Relaxed structures: P42/nmc Zn3P2(101) on I4/mmm La2O2Te(101)

1 cell of Zn3P2(101) on 4 of La2O2Te(101), with [010] along [010]; the film is strained by +2.9% and −1.1% in the plane and −0.4% along its normal. The learned potential PET-MAD placed the film on the substrate, for up to three pairs of terminations. DFT then relaxed up to 6 Å on each side of the interface, with the rest of the substrate held and the rest of the film rigid, and the same atoms of each slab alone.

The interface (40 La, 40 O, 64 P, 20 Te and 96 Zn atoms), relaxed in r2SCAN+rVV10:
260
Lattice="-8.226 0 0 0 -13.7021 0 0 0 57.6" pbc="T T F"
La -4.113 -13.298 6.908
La 0 -13.298 6.908
La -6.17 -6.447 6.908
La -2.057 -6.447 6.908
O -6.17 -12.298 7.045
O -2.057 -12.298 7.045
O -4.113 -5.447 7.045
O 0 -5.447 7.045
Te -4.112 -8.894 7.968
Te 0.001 -8.894 7.968
Te -6.169 -2.043 7.968
Te -2.056 -2.043 7.968
O -4.113 -12.569 9.008
O 0 -12.569 9.008
O -6.169 -5.718 9.008
O -2.056 -5.718 9.008
La -6.169 -11.399 9.259
La -2.056 -11.399 9.259
La -4.113 -4.548 9.259
La 0 -4.548 9.259
La -6.17 -7.463 10.643
La -2.057 -7.463 10.643
La -4.113 -0.612 10.643
La 0 -0.612 10.643
O -6.17 -13.124 10.944
O -2.057 -13.124 10.944
O -4.113 -6.273 10.944
O 0 -6.273 10.944
Te -4.113 -9.998 11.917
Te 0 -9.998 11.917
Te -6.17 -3.147 11.917
Te -2.057 -3.147 11.917
O -6.17 -6.881 12.897
O -2.057 -6.881 12.897
O -4.113 -0.03 12.897
O 0 -0.03 12.897
La -6.17 -12.592 13.256
La -2.057 -12.592 13.256
La -4.113 -5.741 13.256
La 0 -5.741 13.256
La -6.17 -8.639 14.5
La -2.057 -8.639 14.5
La -4.113 -1.788 14.5
La 0 -1.788 14.5
O -4.113 -7.499 14.859
O 0 -7.499 14.859
O -6.17 -0.648 14.859
O -2.057 -0.648 14.859
Te -4.113 -11.233 15.84
Te 0 -11.233 15.84
Te -6.17 -4.382 15.84
Te -2.057 -4.382 15.84
O -6.17 -8.116 16.821
O -2.057 -8.116 16.821
O -4.113 -1.265 16.821
O 0 -1.265 16.821
La -4.113 -6.976 17.18
La 0 -6.976 17.18
La -6.17 -0.125 17.18
La -2.057 -0.125 17.18
La -6.17 -9.874 18.424
La -2.057 -9.874 18.424
La -4.113 -3.023 18.424
La 0 -3.023 18.424
O -4.113 -8.733 18.782
O 0 -8.733 18.782
O -6.17 -1.882 18.782
O -2.057 -1.882 18.782
Te -4.113 -12.468 19.763
Te 0 -12.468 19.763
Te -6.17 -5.617 19.763
Te -2.057 -5.617 19.763
O -6.18 -9.292 20.683
O -2.046 -9.292 20.683
O -4.114 -2.493 20.796
O -0.001 -2.488 20.8
La -4.113 -8.134 21.03
La 0 -8.179 21.101
La -6.167 -1.346 21.081
La -2.061 -1.346 21.081
La -6.167 -11.102 22.249
La -2.059 -11.102 22.249
O -4.113 -9.957 22.455
La -4.115 -4.197 22.543
La -0.002 -4.192 22.534
O 0 -9.978 22.589
O -6.17 -3 22.8
O -2.06 -3 22.8
Te -4.115 -13.51 23.794
Te -0.002 -13.468 23.825
Te -6.184 -6.799 23.755
Te -2.046 -6.798 23.754
O -6.104 -10.393 24.405
O -2.121 -10.393 24.404
La -4.113 -9.354 24.666
O -4.115 -3.412 24.787
O -0.002 -3.387 24.762
La 0 -9.808 24.951
La -6.169 -2.209 24.993
La -2.062 -2.209 24.993
Zn -6.056 -7.008 26.491
Zn -2.179 -7.009 26.491
Zn -4.119 -12.947 26.565
Zn -0.007 -12.886 26.63
Zn -4.117 -3.955 26.74
Zn -0.004 -3.908 26.715
P -6.201 -11.745 27.435
P -2.038 -11.744 27.435
P -4.118 -8.173 27.438
P -0.005 -8.095 27.366
P -6.19 -4.832 27.408
P -2.043 -4.833 27.406
P -0.006 -1.41 27.443
P -4.12 -1.435 27.482
Zn -4.12 -10.531 27.577
Zn -6.666 -9.559 28.43
Zn -1.575 -9.557 28.431
Zn -0.003 -6.132 28.539
Zn -6.192 -1.776 28.492
Zn -2.047 -1.773 28.489
Zn -6.158 -12.239 29.759
Zn -2.081 -12.238 29.76
Zn -4.122 -7.973 29.775
Zn -5.887 -4.672 29.767
Zn -2.35 -4.676 29.764
Zn -4.119 -1.284 30.312
Zn -0.006 -1.23 30.27
P -0.006 -12.657 30.727
P -6.135 -9.302 30.701
P -2.103 -9.298 30.702
P -4.119 -5.876 30.729
P -6.196 -2.519 30.724
P -2.042 -2.521 30.719
P -4.119 -12.716 30.785
P -0.005 -5.886 30.793
Zn -0.007 -10.088 31.596
Zn -4.118 -10.196 31.682
Zn -6.444 -7.162 31.658
Zn -1.799 -7.155 31.659
Zn -0.008 -3.785 31.659
Zn -0.005 -12.932 33.018
Zn -4.12 -5.639 33.04
Zn -5.915 -2.267 33.047
Zn -2.328 -2.267 33.036
Zn -4.121 -13.041 33.103
P -0.007 -10.38 33.945
P -4.119 -3.514 33.935
P -4.119 -10.481 34.018
P -6.117 -6.986 34.004
P -2.121 -6.981 34.006
P -0.006 -3.539 33.957
P -6.233 -0.121 33.999
P -2.005 -0.122 33.994
Zn -0.007 -8.075 34.446
Zn -4.117 -8.193 34.528
Zn -6.209 -11.337 34.632
Zn -2.031 -11.342 34.628
Zn -6.452 -4.794 34.85
Zn -1.788 -4.789 34.854
Zn -0.008 -1.462 34.961
Zn -4.12 -3.394 36.242
Zn -2.337 -0.067 36.349
Zn -5.905 -0.065 36.358
Zn -6.145 -7.219 36.572
Zn -2.094 -7.222 36.574
Zn -0.006 -10.368 36.677
Zn -4.12 -10.482 36.757
P -6.231 -11.574 37.202
P -2.007 -11.575 37.196
P -0.006 -8.08 37.187
P -6.116 -4.737 37.207
P -2.121 -4.733 37.209
P -4.119 -1.316 37.246
P -4.12 -8.178 37.259
P -0.005 -1.341 37.268
Zn -0.007 -5.52 38.1
Zn -0.008 -12.918 38.163
Zn -4.118 -5.627 38.187
Zn -6.444 -2.594 38.162
Zn -1.799 -2.586 38.163
Zn -2.328 -11.401 39.54
Zn -0.005 -8.364 39.522
Zn -4.12 -1.07 39.544
Zn -5.915 -11.401 39.551
Zn -4.121 -8.472 39.608
P -4.119 -12.648 40.439
P -0.007 -5.811 40.449
P -0.006 -12.673 40.461
P -6.233 -9.255 40.503
P -2.005 -9.256 40.498
P -4.119 -5.912 40.522
P -6.117 -2.418 40.508
P -2.121 -2.412 40.51
Zn -0.007 -3.507 40.95
Zn -4.117 -3.624 41.032
Zn -6.209 -6.768 41.136
Zn -2.031 -6.773 41.132
Zn -6.452 -0.225 41.354
Zn -1.788 -0.22 41.358
Zn -0.008 -10.595 41.465
Zn -4.12 -12.528 42.746
Zn -5.905 -9.199 42.862
Zn -2.337 -9.2 42.853
Zn -6.145 -2.65 43.077
Zn -2.094 -2.653 43.078
Zn -0.006 -5.8 43.181
Zn -4.12 -5.914 43.261
P -6.231 -7.005 43.706
P -2.007 -7.007 43.7
P -0.006 -3.511 43.691
P -6.116 -0.169 43.711
P -2.121 -0.164 43.713
P -0.005 -10.474 43.772
P -4.119 -10.45 43.75
P -4.12 -3.609 43.763
Zn -0.007 -0.951 44.604
Zn -6.444 -11.728 44.666
Zn -1.799 -11.72 44.667
Zn -0.008 -8.35 44.667
Zn -4.118 -1.059 44.691
Zn -4.12 -10.204 46.048
Zn -2.328 -6.832 46.044
Zn -0.005 -3.796 46.026
Zn -5.915 -6.833 46.056
Zn -4.121 -3.904 46.111
P -4.123 -8.086 46.889
P -0.006 -1.24 46.946
P -6.13 -11.478 46.98
P -2.12 -11.478 46.982
P -0.014 -8.016 47.014
P -6.228 -4.7 46.991
P -2.012 -4.7 46.987
P -4.121 -1.333 46.981
Zn -0.01 -12.622 47.434
Zn -4.128 -12.776 47.564
Zn -6.179 -2.054 47.778
Zn -2.062 -2.056 47.773
Zn -6.461 -9.311 47.888
Zn -1.777 -9.317 47.896
Zn -0.007 -5.916 48.084
Zn -4.098 -7.724 49.113
Zn -2.611 -4.452 49.235
Zn -5.63 -4.448 49.242
Zn -6.176 -12.203 49.278
Zn -2.067 -12.206 49.278
Zn -0.018 -1.119 49.633
P -4.12 -12.697 50.245
P -6.211 -2.385 50.224
P -2.043 -2.389 50.22
P -0.008 -12.578 50.266
P -6.122 -9.234 50.291
P -2.131 -9.225 50.299
Zn -0.013 -10.211 50.483
P -4.119 -5.842 50.502
P -0.005 -5.777 50.481
Zn -4.127 -10.395 50.638
Zn -6.278 -6.963 50.642
Zn -4.127 -1.318 50.571
Zn -1.957 -6.955 50.662
Zn -0.013 -3.519 50.775

The strained slab of P42/nmc Zn3P2(101) alone (64 P and 96 Zn atoms), relaxed in r2SCAN+rVV10:
160
Lattice="-8.226 0 0 0 -13.7021 0 0 0 38.4" pbc="T T F"
Zn -4.125 -10.418 7.281
Zn -6.092 -7.011 7.395
Zn -2.149 -7.012 7.4
Zn -0.013 -3.602 7.426
Zn -0.012 -12.655 7.506
P -0.009 -8.148 7.532
P -4.122 -8.17 7.578
Zn -4.125 -3.732 7.557
P -6.225 -4.741 7.739
P -2.026 -4.742 7.735
P -6.155 -11.581 7.811
P -2.094 -11.58 7.813
P -4.123 -1.373 7.772
P -0.008 -1.278 7.763
Zn -4.126 -12.824 8.369
Zn -6.728 -9.528 8.816
Zn -1.517 -9.528 8.816
Zn -6.189 -1.702 8.77
Zn -2.055 -1.703 8.765
Zn 0 -6.25 8.918
Zn -4.124 -8.036 9.975
Zn -5.887 -4.645 10.142
Zn -2.356 -4.65 10.137
Zn -6.172 -11.954 10.255
Zn -2.074 -11.953 10.255
Zn -0.01 -1.219 10.491
Zn -4.122 -1.347 10.601
P -4.122 -5.942 11.038
P -4.123 -12.736 11.113
P -0.01 -12.656 11.069
P -6.133 -9.273 11.063
P -2.11 -9.268 11.064
P -0.008 -5.883 11.147
P -6.218 -2.492 11.075
P -2.026 -2.496 11.069
Zn -0.009 -10.068 11.943
Zn -4.12 -10.175 12.03
Zn -6.446 -7.142 12.006
Zn -1.801 -7.134 12.006
Zn -0.01 -3.764 12.006
Zn -0.007 -12.912 13.366
Zn -4.122 -5.618 13.387
Zn -5.918 -2.247 13.395
Zn -2.33 -2.247 13.383
Zn -4.124 -13.021 13.451
P -0.009 -10.359 14.293
P -4.121 -3.494 14.283
P -0.008 -3.519 14.304
P -6.236 -0.101 14.346
P -2.007 -0.102 14.341
P -4.121 -10.46 14.365
P -6.119 -6.966 14.351
P -2.123 -6.96 14.354
Zn -0.01 -8.055 14.793
Zn -4.12 -8.172 14.875
Zn -6.211 -11.316 14.98
Zn -2.033 -11.322 14.975
Zn -6.454 -4.773 15.197
Zn -1.79 -4.768 15.201
Zn -0.01 -1.441 15.309
Zn -4.122 -3.374 16.589
Zn -5.908 -0.045 16.705
Zn -2.339 -0.046 16.696
Zn -6.147 -7.198 16.92
Zn -2.096 -7.201 16.921
Zn -0.008 -10.348 17.024
Zn -4.122 -10.462 17.104
P -6.233 -11.553 17.549
P -2.009 -11.555 17.543
P -0.008 -8.06 17.535
P -4.122 -8.157 17.606
P -6.119 -4.717 17.554
P -2.123 -4.713 17.556
P -4.121 -1.296 17.593
P -0.007 -1.32 17.615
Zn -0.009 -5.5 18.447
Zn -0.01 -12.898 18.511
Zn -4.12 -5.607 18.534
Zn -6.446 -2.574 18.51
Zn -1.801 -2.566 18.51
Zn -5.918 -11.381 19.899
Zn -2.33 -11.38 19.887
Zn -0.007 -8.344 19.87
Zn -4.122 -1.05 19.891
Zn -4.124 -8.452 19.955
P -0.008 -12.653 20.808
P -4.121 -12.628 20.787
P -2.007 -9.236 20.845
P -0.009 -5.791 20.797
P -6.236 -9.234 20.851
P -4.121 -5.892 20.869
P -6.119 -2.397 20.856
P -2.123 -2.392 20.858
Zn -0.01 -3.487 21.297
Zn -4.12 -3.604 21.379
Zn -2.033 -6.753 21.479
Zn -6.211 -6.748 21.484
Zn -6.454 -0.205 21.701
Zn -1.79 -0.2 21.705
Zn -0.01 -10.575 21.813
Zn -4.122 -12.507 23.093
Zn -5.908 -9.178 23.209
Zn -2.339 -9.18 23.2
Zn -6.147 -2.63 23.424
Zn -2.096 -2.633 23.425
Zn -0.008 -5.78 23.528
Zn -4.122 -5.893 23.608
P -2.009 -6.986 24.047
P -0.008 -3.491 24.039
P -0.007 -10.454 24.119
P -4.121 -10.43 24.098
P -6.233 -6.985 24.053
P -4.122 -3.589 24.11
P -6.119 -0.148 24.058
P -2.123 -0.144 24.06
Zn -6.446 -11.708 25.014
Zn -1.801 -11.7 25.014
Zn -0.01 -8.33 25.015
Zn -4.12 -1.039 25.038
Zn -0.009 -0.931 24.951
Zn -4.122 -10.184 26.395
Zn -5.918 -6.812 26.403
Zn -2.33 -6.812 26.392
Zn -0.007 -3.775 26.374
Zn -4.124 -3.884 26.459
P -4.126 -8.065 27.237
P -6.133 -11.458 27.327
P -2.122 -11.458 27.329
P -6.231 -4.68 27.338
P -2.014 -4.68 27.335
P -4.123 -1.312 27.328
P -0.009 -1.219 27.294
P -0.016 -7.995 27.362
Zn -0.012 -12.601 27.782
Zn -4.13 -12.755 27.912
Zn -6.182 -2.034 28.125
Zn -2.064 -2.035 28.12
Zn -6.463 -9.291 28.235
Zn -1.78 -9.297 28.244
Zn -0.009 -5.896 28.432
Zn -4.101 -7.704 29.461
Zn -6.179 -12.182 29.625
Zn -2.069 -12.186 29.625
Zn -5.632 -4.427 29.59
Zn -2.613 -4.432 29.582
Zn -0.02 -1.099 29.98
P -4.122 -12.676 30.593
P -0.011 -12.558 30.614
P -6.124 -9.214 30.638
P -2.133 -9.204 30.646
P -6.213 -2.365 30.571
P -2.045 -2.368 30.568
Zn -0.015 -10.191 30.831
P -4.121 -5.822 30.849
P -0.007 -5.756 30.828
Zn -4.129 -1.298 30.918
Zn -4.129 -10.375 30.985
Zn -6.28 -6.943 30.989
Zn -1.959 -6.935 31.01
Zn -0.015 -3.499 31.122

The interface (40 La, 40 O, 64 P, 20 Te and 96 Zn atoms), relaxed in r2SCAN+rVV10:
260
Lattice="-8.226 0 0 0 -13.7021 0 0 0 57.6" pbc="T T F"
La -4.113 -13.298 6.809
La 0 -13.298 6.809
La -6.17 -6.447 6.809
La -2.057 -6.447 6.809
O -6.17 -12.298 6.945
O -2.057 -12.298 6.945
O -4.113 -5.447 6.945
O 0 -5.447 6.945
Te -4.112 -8.894 7.868
Te 0.001 -8.894 7.868
Te -6.169 -2.043 7.868
Te -2.056 -2.043 7.868
O -4.113 -12.569 8.908
O 0 -12.569 8.908
O -6.169 -5.718 8.908
O -2.056 -5.718 8.908
La -6.169 -11.399 9.16
La -2.056 -11.399 9.16
La -4.113 -4.548 9.16
La 0 -4.548 9.16
La -6.17 -7.463 10.543
La -2.057 -7.463 10.543
La -4.113 -0.612 10.543
La 0 -0.612 10.543
O -6.17 -13.124 10.844
O -2.057 -13.124 10.844
O -4.113 -6.273 10.844
O 0 -6.273 10.844
Te -4.113 -9.998 11.817
Te 0 -9.998 11.817
Te -6.17 -3.147 11.817
Te -2.057 -3.147 11.817
O -6.17 -6.881 12.798
O -2.057 -6.881 12.798
O -4.113 -0.03 12.798
O 0 -0.03 12.798
La -6.17 -12.592 13.157
La -2.057 -12.592 13.157
La -4.113 -5.741 13.157
La 0 -5.741 13.157
La -6.17 -8.639 14.4
La -2.057 -8.639 14.4
La -4.113 -1.788 14.4
La 0 -1.788 14.4
O -4.113 -7.499 14.759
O 0 -7.499 14.759
O -6.17 -0.648 14.759
O -2.057 -0.648 14.759
Te -4.113 -11.233 15.74
Te 0 -11.233 15.74
Te -6.17 -4.382 15.74
Te -2.057 -4.382 15.74
O -6.17 -8.116 16.721
O -2.057 -8.116 16.721
O -4.113 -1.265 16.721
O 0 -1.265 16.721
La -4.113 -6.976 17.08
La 0 -6.976 17.08
La -6.17 -0.125 17.08
La -2.057 -0.125 17.08
La -6.17 -9.874 18.324
La -2.057 -9.874 18.324
La -4.113 -3.023 18.324
La 0 -3.023 18.324
O -4.113 -8.733 18.683
O 0 -8.733 18.683
O -6.17 -1.882 18.683
O -2.057 -1.882 18.683
Te -4.113 -12.468 19.663
Te 0 -12.468 19.663
Te -6.17 -5.617 19.663
Te -2.057 -5.617 19.663
O -8.222 -2.432 20.601
O -4.109 -2.431 20.599
O -6.184 -9.385 20.682
O -2.064 -9.386 20.681
La -6.165 -1.304 20.945
La -2.053 -1.304 20.945
La -4.124 -8.186 20.989
La -0.011 -8.176 20.991
La -8.216 -4.257 22.202
La -4.104 -4.261 22.198
La -6.207 -10.998 22.44
La -2.066 -10.998 22.439
O -6.157 -3.075 22.451
O -2.05 -3.076 22.453
O -4.136 -9.883 22.703
O -0.023 -9.847 22.726
Te -2.079 -6.752 23.469
Te -6.17 -6.749 23.474
Te -4.144 -13.584 23.836
Te -0.033 -13.566 23.83
O -4.097 -3.455 24.345
O -8.207 -3.424 24.331
O -6.215 -10.184 24.72
O -2.084 -10.187 24.72
La -2.04 -2.552 24.683
La -6.146 -2.548 24.682
La -4.147 -8.986 24.856
La -0.035 -8.909 24.892
Zn -2.135 -11.062 26.444
Zn -6.222 -11.043 26.453
Zn -0.094 -13.664 26.623
Zn -4.223 -0.047 26.615
Zn -4.259 -6.683 27.302
P -4.182 -11.472 27.423
P -0.069 -11.338 27.417
P -2.285 -8.044 27.449
P -6.209 -8.061 27.451
P -0.162 -4.561 27.456
P -4.273 -4.451 27.495
P -6.316 -1.06 27.482
P -2.136 -1.053 27.477
Zn -6.29 -3.421 27.753
Zn -2.266 -3.411 27.752
Zn -0.14 -8.959 28.382
Zn -4.239 -9.075 28.522
Zn -0.151 -2.221 28.539
Zn -6.904 -6.139 28.597
Zn -1.607 -6.134 28.615
Zn -0.096 -11.675 29.728
Zn -4.218 -11.663 29.784
Zn -5.914 -0.79 29.783
Zn -2.563 -0.779 29.776
Zn -4.263 -4.326 29.871
P -0.134 -8.979 30.741
P -4.231 -2.15 30.74
P -6.303 -12.397 30.787
P -2.125 -12.397 30.78
P -6.266 -5.578 30.822
P -2.236 -5.569 30.831
P -0.116 -2.106 30.818
P -4.246 -9.089 30.871
Zn -4.248 -6.799 31.302
Zn -6.342 -9.935 31.428
Zn -2.149 -9.935 31.428
Zn -0.138 -6.709 31.373
Zn -6.566 -3.357 31.655
Zn -1.902 -3.352 31.659
Zn -0.122 -0.025 31.766
Zn -4.234 -1.957 33.047
Zn -6.019 -12.331 33.163
Zn -2.451 -12.332 33.153
Zn -6.259 -5.782 33.377
Zn -2.208 -5.785 33.379
Zn -0.12 -8.932 33.482
Zn -4.234 -9.045 33.562
P -6.345 -10.137 34.007
P -2.121 -10.139 34.001
P -0.119 -6.643 33.992
P -6.23 -3.3 34.012
P -2.235 -3.296 34.014
P -4.233 -13.582 34.051
P -0.119 -13.606 34.073
P -4.234 -6.741 34.064
Zn -0.121 -4.083 34.905
Zn -0.122 -11.482 34.968
Zn -4.232 -4.191 34.991
Zn -6.558 -1.158 34.967
Zn -1.913 -1.15 34.968
Zn -4.234 -13.336 36.349
Zn -2.442 -9.964 36.345
Zn -0.119 -6.928 36.327
Zn -6.029 -9.965 36.357
Zn -4.235 -7.036 36.412
P -4.233 -11.212 37.244
P -0.119 -11.237 37.266
P -6.347 -7.818 37.308
P -2.119 -7.82 37.303
P -4.233 -4.476 37.327
P -0.121 -4.375 37.254
P -6.23 -0.981 37.313
P -2.235 -0.976 37.315
Zn -4.231 -2.188 37.837
Zn -0.121 -2.071 37.755
Zn -6.323 -5.332 37.941
Zn -2.144 -5.337 37.937
Zn -6.566 -12.491 38.159
Zn -1.902 -12.486 38.163
Zn -0.122 -9.159 38.27
Zn -4.234 -11.091 39.551
Zn -6.019 -7.762 39.667
Zn -2.451 -7.764 39.657
Zn -6.259 -1.214 39.882
Zn -2.208 -1.217 39.883
Zn -0.12 -4.364 39.986
Zn -4.234 -4.477 40.066
P -6.23 -12.434 40.516
P -2.235 -12.43 40.518
P -6.345 -5.569 40.511
P -2.121 -5.57 40.505
P -0.119 -2.075 40.496
P -4.233 -9.014 40.555
P -0.119 -9.038 40.577
P -4.234 -2.173 40.568
Zn -0.121 -13.217 41.409
Zn -4.232 -13.325 41.495
Zn -6.558 -10.291 41.471
Zn -1.913 -10.284 41.472
Zn -0.122 -6.914 41.472
Zn -2.442 -5.396 42.849
Zn -0.119 -2.359 42.831
Zn -4.234 -8.767 42.853
Zn -6.029 -5.396 42.861
Zn -4.235 -2.468 42.917
P -4.233 -6.643 43.748
P -4.233 -13.609 43.831
P -0.121 -13.508 43.758
P -6.23 -10.115 43.817
P -2.235 -10.11 43.819
P -0.119 -6.668 43.77
P -2.119 -3.251 43.807
P -6.347 -3.25 43.812
Zn -4.231 -11.322 44.341
Zn -0.121 -11.204 44.259
Zn -6.323 -0.763 44.446
Zn -2.144 -0.769 44.441
Zn -6.566 -7.922 44.663
Zn -1.902 -7.918 44.667
Zn -0.122 -4.591 44.775
Zn -4.234 -6.523 46.055
Zn -6.019 -3.194 46.171
Zn -2.451 -3.196 46.162
Zn -2.208 -10.351 46.387
Zn -6.259 -10.348 46.386
Zn -4.233 -13.597 46.488
Zn -0.121 -13.513 46.469
P -0.12 -11.2 46.883
P -6.248 -7.843 47.001
P -2.222 -7.841 47.004
P -4.237 -4.437 46.987
P -6.343 -1.011 47.031
P -2.126 -1.013 47.028
P -4.234 -11.306 47.074
P -0.125 -4.379 47.099
Zn -0.12 -8.648 47.939
Zn -4.236 -8.735 47.992
Zn -6.578 -5.685 47.994
Zn -1.888 -5.688 48
Zn -0.121 -2.263 48.126
Zn -0.12 -11.562 49.152
Zn -4.217 -4.049 49.213
Zn -2.777 -0.57 49.25
Zn -5.697 -0.564 49.257
Zn -4.241 -11.62 49.422
P -4.234 -9.026 50.336
P -0.119 -8.867 50.303
P -6.232 -5.53 50.348
P -6.408 -12.32 50.413
P -2.068 -12.322 50.4
P -2.249 -5.526 50.353
Zn -6.336 -9.945 50.539
Zn -2.131 -9.946 50.533
Zn -4.242 -6.729 50.528
Zn -0.125 -6.543 50.48
P -4.234 -2.061 50.489
P -0.119 -2.094 50.493
Zn -6.367 -3.241 50.645
Zn -2.096 -3.237 50.66
Zn -0.128 -13.567 50.872

The strained slab of P42/nmc Zn3P2(101) alone (64 P and 96 Zn atoms), relaxed in r2SCAN+rVV10:
160
Lattice="-8.226 0 0 0 -13.7021 0 0 0 38.4" pbc="T T F"
Zn -4.24 -6.689 7.231
Zn -6.217 -3.315 7.458
Zn -2.258 -3.316 7.46
Zn -4.24 -13.695 7.591
Zn -0.128 -13.552 7.565
Zn -6.252 -10.306 7.586
Zn -2.224 -10.304 7.587
P -4.238 -4.461 7.637
P -0.125 -4.499 7.611
P -6.188 -7.927 7.707
P -2.29 -7.926 7.709
P -6.348 -1.027 7.726
P -2.132 -1.028 7.725
P -4.238 -11.382 7.777
P -0.125 -11.247 7.763
Zn -0.126 -8.662 8.669
Zn -6.89 -5.981 8.853
Zn -1.588 -5.979 8.854
Zn -0.121 -2.501 8.882
Zn -4.24 -8.66 8.979
Zn -4.239 -4.287 10.003
Zn -4.239 -11.621 10.133
Zn -0.123 -11.589 10.09
Zn -5.988 -0.869 10.074
Zn -2.486 -0.873 10.073
P -0.124 -8.955 11.02
P -4.238 -2.172 11.014
P -6.325 -12.429 11.098
P -2.15 -12.431 11.093
P -6.25 -5.548 11.081
P -2.225 -5.545 11.083
P -0.125 -2.107 11.113
P -4.237 -9.087 11.239
Zn -4.237 -6.761 11.616
Zn -0.125 -6.676 11.65
Zn -6.354 -9.967 11.71
Zn -2.12 -9.968 11.706
Zn -6.57 -3.348 11.943
Zn -1.906 -3.343 11.947
Zn -0.126 -0.016 12.055
Zn -4.239 -1.948 13.335
Zn -2.455 -12.323 13.442
Zn -6.024 -12.322 13.451
Zn -6.264 -5.773 13.666
Zn -2.212 -5.776 13.667
Zn -0.124 -8.923 13.77
Zn -4.238 -9.036 13.85
P -4.238 -13.573 14.339
P -6.349 -10.128 14.295
P -2.126 -10.13 14.289
P -0.124 -6.634 14.281
P -6.235 -3.292 14.3
P -2.239 -3.287 14.302
P -0.124 -13.597 14.361
P -4.238 -6.732 14.352
Zn -0.126 -4.074 15.193
Zn -0.126 -11.473 15.257
Zn -4.237 -4.182 15.28
Zn -6.562 -1.149 15.256
Zn -1.918 -1.141 15.256
Zn -4.238 -13.327 16.637
Zn -6.034 -9.956 16.645
Zn -2.446 -9.955 16.634
Zn -0.123 -6.919 16.616
Zn -4.24 -7.027 16.701
P -4.237 -11.203 17.533
P -0.126 -4.366 17.543
P -0.124 -11.228 17.554
P -6.352 -7.809 17.596
P -2.123 -7.811 17.591
P -4.237 -4.467 17.615
P -6.235 -0.972 17.602
P -2.239 -0.967 17.604
Zn -0.126 -2.062 18.043
Zn -4.236 -2.179 18.125
Zn -6.327 -5.323 18.23
Zn -2.149 -5.328 18.225
Zn -6.57 -12.482 18.447
Zn -1.906 -12.477 18.451
Zn -0.126 -9.15 18.559
Zn -4.239 -11.082 19.839
Zn -2.455 -7.755 19.946
Zn -6.024 -7.753 19.955
Zn -6.264 -1.205 20.17
Zn -2.212 -1.208 20.171
Zn -0.124 -4.355 20.274
Zn -4.238 -4.468 20.354
P -6.235 -12.425 20.804
P -2.239 -12.421 20.806
P -4.238 -9.005 20.844
P -6.349 -5.56 20.799
P -2.126 -5.561 20.793
P -0.124 -2.066 20.785
P -0.124 -9.029 20.865
P -4.238 -2.164 20.856
Zn -0.126 -13.208 21.697
Zn -4.237 -13.316 21.784
Zn -6.562 -10.282 21.76
Zn -1.918 -10.275 21.76
Zn -0.126 -6.905 21.761
Zn -4.238 -8.758 23.141
Zn -6.034 -5.387 23.149
Zn -2.446 -5.387 23.138
Zn -0.123 -2.35 23.12
Zn -4.24 -2.459 23.205
P -0.126 -13.499 24.047
P -4.237 -6.634 24.037
P -4.237 -13.6 24.119
P -6.235 -10.106 24.106
P -2.239 -10.101 24.108
P -0.124 -6.659 24.058
P -6.352 -3.241 24.101
P -2.123 -3.242 24.095
Zn -0.126 -11.195 24.547
Zn -4.236 -11.313 24.629
Zn -6.327 -0.754 24.734
Zn -2.149 -0.76 24.729
Zn -6.57 -7.913 24.951
Zn -1.906 -7.909 24.955
Zn -0.126 -4.582 25.063
Zn -4.239 -6.514 26.343
Zn -2.455 -3.187 26.45
Zn -6.024 -3.185 26.459
Zn -6.264 -10.339 26.674
Zn -2.212 -10.342 26.675
Zn -4.237 -13.588 26.777
Zn -0.126 -13.504 26.758
P -0.125 -11.191 27.171
P -6.253 -7.834 27.29
P -2.226 -7.832 27.292
P -4.242 -4.428 27.275
P -6.347 -1.002 27.319
P -2.13 -1.004 27.316
P -4.239 -11.297 27.362
P -0.13 -4.37 27.387
Zn -0.124 -8.639 28.228
Zn -4.24 -8.726 28.281
Zn -6.583 -5.676 28.283
Zn -1.893 -5.679 28.289
Zn -0.126 -2.254 28.414
Zn -0.124 -11.553 29.441
Zn -4.221 -4.04 29.502
Zn -5.701 -0.555 29.545
Zn -2.782 -0.561 29.538
Zn -4.245 -11.611 29.711
P -4.238 -9.017 30.624
P -0.124 -8.858 30.591
P -6.237 -5.521 30.636
P -2.253 -5.517 30.641
P -6.412 -12.311 30.702
P -2.073 -12.313 30.688
Zn -6.341 -9.936 30.827
Zn -2.135 -9.937 30.822
Zn -4.246 -6.72 30.816
Zn -0.13 -6.534 30.768
P -4.238 -2.052 30.778
P -0.123 -2.085 30.782
Zn -6.371 -3.232 30.933
Zn -2.1 -3.228 30.949
Zn -0.133 -13.558 31.16
